Relaxed structures: Pm-3m LaPb3(100) on Pm-3m PrB6(111)

6 cells of LaPb3(100) on 5 of PrB6(111), with [001] along [1-21]; the film is strained by +2.9% and −1.0% in the plane and −1.3% along its normal. The learned potential PET-MAD placed the film on the substrate, for up to three pairs of terminations. DFT then relaxed up to 6 Å on each side of the interface, with the rest of the substrate held and the rest of the film rigid, and the same atoms of each slab alone.

The interface (150 B, 18 La, 54 Pb and 25 Pr atoms), relaxed in r2SCAN+rVV10:
247
Lattice="0 10.1288 0 -14.6197 -5.0644 0 0 0 38.4" pbc="T T F"
B -13.812 -4.599 6.678
B -11.693 -0.928 6.68
B -5.845 -0.928 6.68
B -12.501 0.464 6.684
B -10.888 0.465 6.678
B -6.653 0.464 6.684
B -5.04 0.465 6.678
B -0.805 0.464 6.684
B -14.617 4.136 6.68
B -8.769 4.136 6.68
B -2.921 4.136 6.68
B -9.577 5.528 6.684
B -7.964 5.529 6.678
B -3.729 5.528 6.684
B -2.117 5.529 6.678
Pr -8.779 -1.689 7.091
Pr -11.703 3.375 7.091
Pr -5.855 3.375 7.091
Pr -0.007 3.375 7.091
Pr -2.931 8.44 7.091
B -12.555 -3.871 7.417
B -11.695 -2.386 7.412
B -13.759 1.193 7.418
B -9.631 1.194 7.417
B -7.911 1.193 7.418
B -3.783 1.194 7.417
B -2.063 1.193 7.418
B -8.771 2.679 7.412
B -2.924 2.679 7.412
B -10.835 6.257 7.418
B -6.707 6.258 7.417
B -4.987 6.257 7.418
B -0.859 6.258 7.417
B -5.847 7.743 7.412
B 0.001 7.743 7.412
B -12.563 -2.873 8.896
B -10.831 -2.874 8.897
B -8.772 0.69 8.899
B -2.924 0.69 8.899
B -13.755 2.19 8.897
B -9.64 2.191 8.896
B -7.907 2.19 8.897
B -3.792 2.191 8.896
B -2.059 2.19 8.897
B -11.696 5.754 8.899
B -5.848 5.754 8.899
B -0.001 5.754 8.899
B -6.716 7.255 8.896
B -4.983 7.254 8.897
B -0.868 7.255 8.896
Pr -11.694 -0.005 9.454
Pr -5.846 -0.005 9.454
Pr -14.618 5.059 9.454
Pr -8.77 5.059 9.454
Pr -2.922 5.059 9.454
B -13.743 -2.193 9.872
B -9.652 -2.193 9.874
B -7.895 -2.193 9.872
B -8.775 -0.671 9.875
B -2.927 -0.671 9.875
B -12.576 2.872 9.874
B -10.819 2.871 9.872
B -6.728 2.871 9.874
B -4.971 2.871 9.872
B -0.88 2.871 9.874
B -11.699 4.393 9.875
B -5.851 4.393 9.875
B -0.003 4.393 9.875
B -3.804 7.936 9.874
B -2.047 7.936 9.872
B -8.771 -2.696 11.315
B -13.746 -1.183 11.315
B -9.647 -1.182 11.316
B -7.899 -1.183 11.315
B -3.799 -1.182 11.316
B -11.695 2.368 11.315
B -5.847 2.368 11.315
B 0.001 2.368 11.315
B -12.57 3.882 11.316
B -10.822 3.881 11.315
B -6.723 3.882 11.316
B -4.975 3.881 11.315
B -0.875 3.882 11.316
B -2.923 7.433 11.315
B -2.051 8.946 11.315
Pr -11.696 -3.376 11.829
Pr -8.772 1.688 11.829
Pr -2.924 1.688 11.829
Pr -5.848 6.753 11.829
Pr 0 6.753 11.829
B -14.611 -4.049 12.288
B -12.582 -0.508 12.29
B -10.823 -0.509 12.283
B -6.726 -0.512 12.287
B -4.971 -0.513 12.289
B -11.704 1.015 12.287
B -5.848 1.013 12.287
B -13.734 4.558 12.29
B -9.648 4.56 12.286
B -7.888 4.563 12.29
B -3.809 4.563 12.289
B -2.049 4.56 12.286
B -8.769 6.082 12.292
B -2.927 6.082 12.291
B -0.873 9.62 12.282
B -13.737 -4.562 13.729
B -11.695 -1.029 13.711
B -5.849 -1.023 13.722
B -12.576 0.501 13.729
B -10.818 0.502 13.706
B -6.727 0.503 13.715
B -4.968 0.504 13.714
B -0.876 0.501 13.707
B -8.77 4.043 13.71
B -2.927 4.043 13.71
B -9.651 5.562 13.723
B -7.889 5.569 13.731
B -3.806 5.569 13.732
B -2.043 5.562 13.722
B -0.001 9.1 13.711
Pr -14.615 -1.673 14.306
Pr -8.755 -1.715 14.258
Pr -11.693 3.392 14.305
Pr -5.846 3.398 14.274
Pr -2.935 8.415 14.255
B -12.575 -3.896 14.723
B -11.7 -2.377 14.689
B -13.739 1.168 14.724
B -9.651 1.176 14.665
B -7.902 1.171 14.674
B -3.793 1.171 14.672
B -2.045 1.177 14.667
B -14.614 2.687 14.686
B -8.773 2.692 14.671
B -2.924 2.692 14.672
B -10.819 6.225 14.696
B -6.728 6.242 14.722
B -4.968 6.241 14.724
B -0.873 6.224 14.693
B -5.851 7.765 14.71
B -10.79 -2.874 16.111
B -8.785 0.676 16.121
B -2.912 0.677 16.123
B -9.665 2.182 16.122
B -7.908 2.179 16.131
B -3.789 2.178 16.129
B -2.03 2.183 16.122
B -0.905 7.255 16.107
B -12.555 -2.853 16.171
B -13.759 2.213 16.17
B -11.669 5.736 16.183
B -5.85 5.738 16.192
B -0.028 5.737 16.183
B -6.733 7.275 16.173
B -4.965 7.276 16.17
Pr -11.646 0.031 16.438
Pr -0.052 0.036 16.436
Pr -5.841 0.058 16.482
Pr -8.721 4.968 16.516
Pr -2.988 4.971 16.519
B -9.579 -2.157 16.927
B -10.9 2.884 16.937
B -6.666 2.88 16.926
B -5.029 2.88 16.928
B -0.793 2.882 16.934
B -2.112 7.974 16.928
B -8.821 -0.716 16.987
B -2.879 -0.717 16.986
B -3.759 7.988 17.042
B -13.759 -2.161 17.073
B -7.936 -2.142 17.056
B -12.556 2.903 17.076
B -5.847 4.316 17.051
B -11.647 4.351 17.104
B -0.044 4.351 17.105
La -5.847 6.983 18.943
La -11.039 -3.132 18.984
La -0.633 6.992 18.965
Pb -13.079 -0.513 19.349
Pb -13.227 4.556 19.345
Pb -8.127 -0.266 19.451
Pb -3.581 -0.243 19.454
La -10.748 2.324 19.531
La -0.936 2.335 19.537
La -5.843 2.525 19.632
Pb -8.358 4.83 19.786
Pb -3.315 4.846 19.787
Pb -8.298 -2.691 21.663
Pb -3.382 7.454 21.664
Pb -10.687 -0.316 21.814
Pb -5.849 -0.282 21.824
Pb -0.995 -0.322 21.806
Pb -13.123 -2.819 21.866
Pb -13.179 2.24 21.859
Pb -8.276 2.268 21.927
Pb -3.41 2.264 21.926
Pb -10.779 4.847 21.892
Pb -0.905 4.845 21.9
Pb -5.835 4.945 21.923
La -10.717 -2.733 24.323
Pb -13.154 -0.2 24.323
Pb -8.28 -0.2 24.323
Pb -3.407 -0.201 24.323
La -10.717 2.332 24.323
La -5.844 2.332 24.323
La -0.97 2.332 24.323
Pb -13.154 4.864 24.323
Pb -8.28 4.864 24.323
Pb -3.407 4.864 24.323
La -5.844 7.396 24.323
La -0.97 7.396 24.323
Pb -13.154 -2.733 26.751
Pb -8.28 -2.733 26.751
Pb -10.717 -0.2 26.751
Pb -5.844 -0.201 26.751
Pb -0.97 -0.2 26.751
Pb -13.154 2.332 26.751
Pb -8.28 2.332 26.751
Pb -3.407 2.332 26.751
Pb -10.717 4.864 26.751
Pb -5.844 4.864 26.751
Pb -0.97 4.864 26.751
Pb -3.407 7.396 26.751
La -10.722 -2.736 29.062
La -10.722 2.329 29.062
La -5.849 2.329 29.062
La -0.976 2.329 29.062
La -5.849 7.393 29.062
La -0.976 7.393 29.062
Pb -13.153 -0.206 29.54
Pb -8.28 -0.206 29.54
Pb -3.407 -0.206 29.54
Pb -13.153 4.858 29.54
Pb -8.28 4.858 29.54
Pb -3.407 4.858 29.54
Pb -13.159 -2.744 31.758
Pb -8.286 -2.744 31.758
Pb -10.712 -0.195 31.803
Pb -5.838 -0.195 31.803
Pb -0.965 -0.195 31.803
Pb -13.159 2.32 31.758
Pb -8.286 2.32 31.758
Pb -3.413 2.32 31.758
Pb -10.712 4.869 31.803
Pb -5.838 4.869 31.803
Pb -0.965 4.869 31.803
Pb -3.413 7.384 31.758

The strained slab of Pm-3m LaPb3(100) alone (18 La and 54 Pb atoms), relaxed in r2SCAN+rVV10:
72
Lattice="0 10.1288 0 -14.6197 -5.0644 0 0 0 25.6" pbc="T T F"
Pb -13.141 -0.328 6.539
Pb -8.268 -0.328 6.539
Pb -3.394 -0.328 6.539
Pb -13.141 4.736 6.539
Pb -8.268 4.736 6.539
Pb -3.394 4.736 6.539
La -10.704 -2.86 6.844
La -10.704 2.205 6.844
La -5.83 2.205 6.844
La -0.957 2.205 6.844
La -5.83 7.269 6.844
La -0.957 7.269 6.844
Pb -10.701 -0.325 9.043
Pb -5.828 -0.325 9.043
Pb -0.955 -0.325 9.043
Pb -10.701 4.739 9.043
Pb -5.828 4.739 9.043
Pb -0.955 4.739 9.043
Pb -13.139 -2.855 9.075
Pb -8.266 -2.855 9.075
Pb -13.139 2.209 9.075
Pb -8.266 2.209 9.075
Pb -3.392 2.209 9.075
Pb -3.392 7.273 9.075
La -10.701 -2.859 11.492
Pb -13.138 -0.326 11.492
Pb -8.265 -0.326 11.492
Pb -3.391 -0.326 11.492
La -10.701 2.206 11.492
La -5.828 2.206 11.492
La -0.955 2.206 11.492
Pb -13.138 4.738 11.492
Pb -8.265 4.738 11.492
Pb -3.391 4.738 11.492
La -5.828 7.27 11.492
La -0.955 7.27 11.492
Pb -13.138 -2.859 13.92
Pb -8.265 -2.859 13.92
Pb -10.701 -0.326 13.92
Pb -5.828 -0.326 13.92
Pb -0.955 -0.326 13.92
Pb -13.138 2.206 13.92
Pb -8.265 2.206 13.92
Pb -3.391 2.206 13.92
Pb -10.701 4.738 13.92
Pb -5.828 4.738 13.92
Pb -0.955 4.738 13.92
Pb -3.391 7.27 13.92
La -10.707 -2.861 16.231
La -10.707 2.203 16.231
La -5.833 2.203 16.231
La -0.96 2.203 16.231
La -5.833 7.267 16.231
La -0.96 7.267 16.231
Pb -13.137 -0.332 16.709
Pb -8.264 -0.332 16.709
Pb -3.391 -0.332 16.709
Pb -13.137 4.732 16.709
Pb -8.264 4.732 16.709
Pb -3.391 4.732 16.709
Pb -13.143 -2.87 18.927
Pb -13.143 2.194 18.927
Pb -8.27 2.194 18.927
Pb -3.397 2.194 18.927
Pb -8.27 7.258 18.927
Pb -3.397 7.258 18.927
Pb -10.696 -0.321 18.971
Pb -5.822 -0.321 18.971
Pb -0.949 -0.321 18.971
Pb -10.696 4.743 18.971
Pb -5.822 4.743 18.971
Pb -0.949 4.744 18.971

The interface (150 B, 18 La, 54 Pb and 25 Pr atoms), relaxed in r2SCAN+rVV10:
247
Lattice="0 10.1288 0 -14.6197 -5.0644 0 0 0 38.4" pbc="T T F"
B -13.812 -4.599 6.694
B -11.693 -0.928 6.696
B -5.845 -0.928 6.696
B -12.501 0.464 6.7
B -10.888 0.465 6.694
B -6.653 0.464 6.7
B -5.04 0.465 6.694
B -0.805 0.464 6.7
B -14.617 4.136 6.696
B -8.769 4.136 6.696
B -2.921 4.136 6.696
B -9.577 5.528 6.7
B -7.964 5.529 6.694
B -3.729 5.528 6.7
B -2.117 5.529 6.694
Pr -8.779 -1.689 7.107
Pr -11.703 3.375 7.107
Pr -5.855 3.375 7.107
Pr -0.007 3.375 7.107
Pr -2.931 8.44 7.107
B -12.555 -3.871 7.433
B -11.695 -2.386 7.428
B -13.759 1.193 7.433
B -9.631 1.194 7.433
B -7.911 1.193 7.433
B -3.783 1.194 7.433
B -2.063 1.193 7.433
B -8.771 2.679 7.428
B -2.924 2.679 7.428
B -10.835 6.257 7.433
B -6.707 6.258 7.433
B -4.987 6.257 7.433
B -0.859 6.258 7.433
B -5.847 7.743 7.428
B 0.001 7.743 7.428
B -12.563 -2.873 8.911
B -10.831 -2.874 8.913
B -8.772 0.69 8.915
B -2.924 0.69 8.915
B -13.755 2.19 8.913
B -9.64 2.191 8.911
B -7.907 2.19 8.913
B -3.792 2.191 8.911
B -2.059 2.19 8.913
B -11.696 5.754 8.915
B -5.848 5.754 8.915
B -0.001 5.754 8.915
B -6.716 7.255 8.911
B -4.983 7.254 8.913
B -0.868 7.255 8.911
Pr -11.694 -0.005 9.47
Pr -5.846 -0.005 9.47
Pr -14.618 5.059 9.47
Pr -8.77 5.059 9.47
Pr -2.922 5.059 9.47
B -13.743 -2.193 9.888
B -9.652 -2.193 9.889
B -7.895 -2.193 9.888
B -8.775 -0.671 9.89
B -2.927 -0.671 9.89
B -12.576 2.872 9.889
B -10.819 2.871 9.888
B -6.728 2.871 9.889
B -4.971 2.871 9.888
B -0.88 2.871 9.889
B -11.699 4.393 9.89
B -5.851 4.393 9.89
B -0.003 4.393 9.89
B -3.804 7.936 9.889
B -2.047 7.936 9.888
B -8.771 -2.696 11.331
B -13.746 -1.183 11.331
B -9.647 -1.182 11.331
B -7.899 -1.183 11.331
B -3.799 -1.182 11.331
B -11.695 2.368 11.331
B -5.847 2.368 11.331
B 0.001 2.368 11.331
B -12.57 3.882 11.331
B -10.822 3.881 11.331
B -6.723 3.882 11.331
B -4.975 3.881 11.331
B -0.875 3.882 11.331
B -2.923 7.433 11.331
B -2.051 8.946 11.331
Pr -11.696 -3.376 11.844
Pr -8.772 1.688 11.844
Pr -2.924 1.688 11.844
Pr -5.848 6.753 11.844
Pr 0 6.753 11.844
B -12.575 -0.504 12.308
B -10.818 -0.505 12.309
B -6.726 -0.506 12.303
B -4.97 -0.503 12.305
B -11.696 1.016 12.307
B -5.848 1.016 12.303
B 0 1.014 12.3
B -13.742 4.559 12.301
B -9.649 4.558 12.298
B -7.896 4.556 12.3
B -3.803 4.561 12.302
B -2.047 4.557 12.303
B -8.773 6.079 12.3
B -2.925 6.079 12.302
B -0.876 9.62 12.299
B -13.744 -4.558 13.736
B -11.695 -1.013 13.743
B -5.851 -1.015 13.735
B -12.572 0.505 13.747
B -10.816 0.508 13.744
B -6.729 0.508 13.733
B -4.974 0.506 13.744
B -0.881 0.503 13.728
B -8.773 4.046 13.733
B -2.924 4.048 13.734
B -9.649 5.569 13.733
B -7.892 5.568 13.729
B -3.797 5.57 13.742
B -2.043 5.571 13.731
B 0 9.11 13.733
Pr -11.696 3.36 14.208
Pr -5.839 3.373 14.239
Pr -8.768 -1.682 14.293
Pr 0.001 3.38 14.278
Pr -2.927 8.443 14.252
B -12.574 -3.877 14.703
B -11.693 -2.359 14.712
B -13.743 1.181 14.716
B -9.645 1.182 14.714
B -7.895 1.177 14.708
B -3.804 1.187 14.711
B -2.051 1.168 14.7
B -8.768 2.697 14.71
B -2.914 2.698 14.705
B -10.82 6.244 14.702
B -6.721 6.235 14.701
B -0.875 6.235 14.706
B -4.967 6.254 14.708
B -5.857 7.765 14.704
B -0.004 7.759 14.708
B -2.032 2.194 16.142
B -11.696 5.74 16.147
B -6.735 7.258 16.145
B -12.57 -2.881 16.166
B -10.81 -2.878 16.155
B -8.764 0.67 16.163
B -2.92 0.673 16.157
B -13.764 2.184 16.174
B -9.628 2.187 16.176
B -7.887 2.198 16.159
B -3.779 2.183 16.172
B -5.847 5.74 16.154
B -0.009 5.735 16.164
B -4.985 7.25 16.166
B -0.886 7.261 16.152
Pr -11.679 -0.032 16.623
Pr -5.875 -0.02 16.595
Pr -0.021 0.009 16.557
Pr -2.889 5.049 16.58
Pr -8.758 5.088 16.555
B -11.7 4.322 16.945
B -13.799 -2.179 16.998
B -9.592 -2.189 17.027
B -2.949 -0.729 17.025
B -12.532 2.916 16.972
B -10.861 2.913 16.995
B -6.67 2.899 17.041
B -5.004 2.911 16.978
B -5.816 4.336 17.004
B -3.756 7.965 16.976
B -7.934 -2.202 17.078
B -14.607 -0.73 17.058
B -8.775 -0.73 17.065
B -0.832 2.863 17.074
B -2.098 7.949 17.055
Pb -11.434 -2.832 19.409
Pb -1.731 2.283 19.416
Pb -6.818 7.29 19.394
Pb -4.083 -0.188 19.483
Pb -13.953 -0.138 19.462
Pb -9.116 -0.098 19.476
Pb -11.507 2.265 19.462
Pb -6.758 2.322 19.48
Pb -4.438 4.86 19.521
Pb -1.715 7.38 19.467
Pb -13.817 4.807 19.717
Pb -9.191 4.81 19.777
Pb -13.961 -2.761 21.804
Pb -9.103 -2.753 21.82
Pb -4.247 2.302 21.918
Pb -4.221 7.361 21.875
La -6.648 -0.26 22.012
Pb -13.978 2.285 22.023
La -1.798 4.798 21.99
La -11.558 -0.262 22.052
La -1.829 -0.253 22.053
Pb -9.11 2.268 22.066
La -11.545 4.788 22.129
La -6.635 4.79 22.079
Pb -11.544 -2.774 24.432
Pb -13.98 -0.242 24.432
Pb -9.107 -0.242 24.432
Pb -4.234 -0.242 24.432
Pb -11.544 2.29 24.432
Pb -6.67 2.29 24.432
Pb -1.797 2.29 24.432
Pb -13.98 4.823 24.432
Pb -9.107 4.823 24.432
Pb -4.234 4.823 24.432
Pb -6.67 7.355 24.432
Pb -1.797 7.355 24.432
Pb -13.98 -2.774 26.859
Pb -9.107 -2.774 26.859
La -11.544 -0.242 26.859
La -6.67 -0.242 26.859
La -1.797 -0.242 26.859
Pb -13.98 2.29 26.859
Pb -9.107 2.29 26.859
Pb -4.234 2.29 26.859
La -11.544 4.823 26.859
La -6.67 4.823 26.859
La -1.797 4.823 26.859
Pb -4.234 7.355 26.859
Pb -13.982 -0.23 29.244
Pb -9.109 -0.23 29.244
Pb -4.236 -0.23 29.244
Pb -13.982 4.834 29.244
Pb -9.109 4.834 29.244
Pb -4.236 4.834 29.244
Pb -11.544 -2.769 29.283
Pb -11.544 2.295 29.283
Pb -6.67 2.295 29.283
Pb -1.797 2.295 29.283
Pb -6.67 7.359 29.283
Pb -1.797 7.359 29.283
La -11.55 -0.239 31.488
La -6.677 -0.239 31.488
La -1.804 -0.239 31.488
La -11.55 4.825 31.488
La -6.677 4.825 31.488
La -1.804 4.825 31.488
Pb -13.989 -2.776 31.723
Pb -9.115 -2.776 31.723
Pb -13.989 2.288 31.723
Pb -9.115 2.288 31.723
Pb -4.242 2.288 31.723
Pb -4.242 7.353 31.723

The strained slab of Pm-3m LaPb3(100) alone (18 La and 54 Pb atoms), relaxed in r2SCAN+rVV10:
72
Lattice="0 10.1288 0 -14.6197 -5.0644 0 0 0 25.6" pbc="T T F"
Pb -11.531 -2.781 6.663
Pb -13.969 -0.258 6.733
Pb -9.095 -0.257 6.734
Pb -4.223 -0.258 6.733
Pb -11.531 2.281 6.664
Pb -6.659 2.281 6.662
Pb -1.784 2.283 6.662
Pb -13.97 4.807 6.733
Pb -9.094 4.806 6.732
Pb -4.22 4.807 6.733
Pb -6.659 7.347 6.663
Pb -1.784 7.346 6.662
Pb -13.968 -2.785 8.969
Pb -9.094 -2.785 8.97
Pb -13.967 2.279 8.969
Pb -9.094 2.28 8.969
Pb -4.221 2.28 8.968
Pb -4.221 7.344 8.969
La -11.531 -0.251 9.35
La -11.531 4.814 9.35
La -6.657 4.814 9.35
La -1.785 4.814 9.35
La -6.658 -0.25 9.35
La -1.785 -0.25 9.35
Pb -11.531 -2.784 11.676
Pb -13.967 -0.252 11.676
Pb -9.094 -0.252 11.676
Pb -4.221 -0.252 11.676
Pb -11.531 2.28 11.676
Pb -6.657 2.28 11.676
Pb -1.784 2.28 11.676
Pb -13.967 4.813 11.676
Pb -9.094 4.813 11.676
Pb -4.221 4.813 11.676
Pb -6.657 7.345 11.676
Pb -1.784 7.345 11.676
Pb -13.967 -2.784 14.104
Pb -9.094 -2.784 14.104
La -11.531 -0.252 14.104
La -6.657 -0.252 14.104
La -1.784 -0.252 14.104
Pb -13.967 2.281 14.104
Pb -9.094 2.28 14.104
Pb -4.221 2.281 14.104
La -11.531 4.813 14.104
La -6.657 4.813 14.104
La -1.784 4.813 14.104
Pb -4.221 7.345 14.104
Pb -11.531 -2.779 16.527
Pb -13.97 -0.24 16.489
Pb -9.096 -0.24 16.489
Pb -4.223 -0.24 16.489
Pb -11.531 2.285 16.527
Pb -6.657 2.285 16.527
Pb -1.784 2.285 16.527
Pb -13.97 4.824 16.489
Pb -9.096 4.824 16.489
Pb -4.223 4.824 16.489
Pb -6.657 7.35 16.527
Pb -1.784 7.35 16.527
La -11.537 -0.249 18.733
La -6.664 -0.249 18.733
La -1.791 -0.249 18.733
La -11.537 4.815 18.733
La -6.664 4.815 18.733
La -1.791 4.815 18.733
Pb -13.975 -2.786 18.968
Pb -9.102 -2.786 18.968
Pb -13.975 2.278 18.968
Pb -9.102 2.278 18.968
Pb -4.229 2.278 18.968
Pb -4.229 7.343 18.968
